Relaxed structures: Im-3m Na(110) on Immm Nb3B4(001)

5 cells of Na(110) on 6 of Nb3B4(001), with [1-13] along [210]; the film is strained by +4.0% and −3.4% in the plane and +0.3% along its normal. The learned potential PET-MAD placed the film on the substrate, for up to three pairs of terminations. DFT then relaxed up to 6 Å on each side of the interface, with the rest of the substrate held and the rest of the film rigid, and the same atoms of each slab alone.

The interface (B48Na20Nb36), relaxed in r2SCAN+rVV10:
104
Lattice="6.2822 3.2982 0 -6.2822 6.5964 0 0 0 38.4" pbc="T T F"
Nb -0.002 1.648 7.426
Nb 3.139 1.648 7.426
Nb -3.143 4.947 7.426
Nb -0.002 4.947 7.426
Nb 3.139 4.947 7.426
Nb -0.002 8.245 7.426
B -1.572 3.294 8.132
B 1.569 3.294 8.132
B 4.71 3.294 8.132
B -4.713 6.593 8.132
B -1.572 6.593 8.132
B 1.569 6.593 8.132
B -0.002 3.297 9.072
B 3.139 3.296 9.072
B 6.28 3.296 9.072
B -3.143 6.595 9.072
B -0.002 6.595 9.072
B 3.139 6.595 9.072
Nb 1.568 1.648 9.974
Nb -1.573 4.946 9.974
Nb 1.568 4.946 9.974
Nb 4.709 4.946 9.974
Nb -1.573 8.244 9.974
Nb 1.568 8.244 9.974
B -0.003 3.297 10.875
B 3.138 3.297 10.875
B 6.279 3.297 10.875
B -3.144 6.596 10.875
B -0.003 6.596 10.875
B 3.138 6.596 10.875
B -1.572 3.299 11.828
B 1.569 3.299 11.828
B 4.71 3.299 11.828
B -4.713 6.597 11.828
B -1.572 6.597 11.828
B 1.569 6.597 11.828
Nb 0 1.649 12.56
Nb 3.141 1.649 12.56
Nb -3.141 4.947 12.56
Nb 0 4.947 12.56
Nb 3.141 4.947 12.56
Nb 0 8.245 12.56
Nb -1.571 3.298 14.388
Nb 1.57 3.298 14.388
Nb 4.712 3.298 14.388
Nb -4.712 6.596 14.388
Nb -1.57 6.596 14.388
Nb 1.571 6.596 14.388
B 0.001 1.647 15.134
B 3.141 1.649 15.134
B -3.142 4.949 15.13
B 0 4.947 15.129
B 3.142 4.946 15.13
B 0 8.248 15.134
B 1.571 1.647 16.096
B -1.57 4.949 16.087
B 1.571 4.946 16.087
B 4.713 4.944 16.093
B -4.712 4.95 16.093
B -1.57 8.247 16.096
Nb 0 0 17.001
Nb -3.141 3.298 16.982
Nb -0.001 3.294 16.987
Nb 3.142 3.296 16.992
Nb -3.141 6.599 16.992
Nb 0.002 6.601 16.987
B -1.57 1.649 17.934
B 1.57 1.648 17.944
B -4.71 4.947 17.935
B -1.569 4.947 17.915
B 1.57 4.947 17.915
B -1.568 8.247 17.944
B -0.003 1.644 18.848
B 3.142 1.649 18.849
B 0.001 4.947 18.814
B 3.139 4.943 18.821
B -3.137 4.952 18.821
B 0.005 8.251 18.849
Nb -1.584 3.306 19.549
Nb 1.558 3.308 19.557
Nb 4.694 3.304 19.587
Nb -4.692 6.591 19.587
Nb -1.556 6.587 19.556
Nb 1.586 6.588 19.55
Na -0.237 1.751 22.206
Na -3.136 8.244 22.175
Na 0.246 8.151 22.202
Na -2.431 4.925 22.305
Na 2.439 4.966 22.311
Na 4.495 3.257 25.201
Na -4.362 6.546 25.207
Na -0.584 6.506 25.231
Na 0.739 3.286 25.253
Na -3.058 3.253 25.395
Na -0.514 1.567 28.179
Na -1.771 4.866 28.179
Na 1.999 4.866 28.179
Na -3.027 8.164 28.179
Na 0.742 8.164 28.179
Na -3.027 3.221 31.142
Na 0.742 3.221 31.142
Na 4.511 3.221 31.142
Na -4.284 6.519 31.142
Na -0.514 6.519 31.142

The strained slab of Im-3m Na(110) alone (Na20), relaxed in r2SCAN+rVV10:
20
Lattice="6.2822 3.2982 0 -6.2822 6.5964 0 0 0 22.4" pbc="T T F"
Na -0.524 1.568 6.797
Na -1.779 4.868 6.813
Na 1.988 4.878 6.803
Na -3.026 8.169 6.789
Na 0.739 8.168 6.805
Na -3.023 3.204 9.709
Na 0.736 3.206 9.699
Na 4.494 3.204 9.702
Na -4.286 6.512 9.701
Na -0.51 6.511 9.709
Na -0.506 1.561 12.648
Na -1.763 4.859 12.648
Na 2.006 4.859 12.648
Na -3.019 8.158 12.648
Na 0.75 8.158 12.648
Na -3.019 3.214 15.611
Na 0.75 3.214 15.611
Na 4.519 3.214 15.611
Na -4.276 6.513 15.611
Na -0.506 6.513 15.611
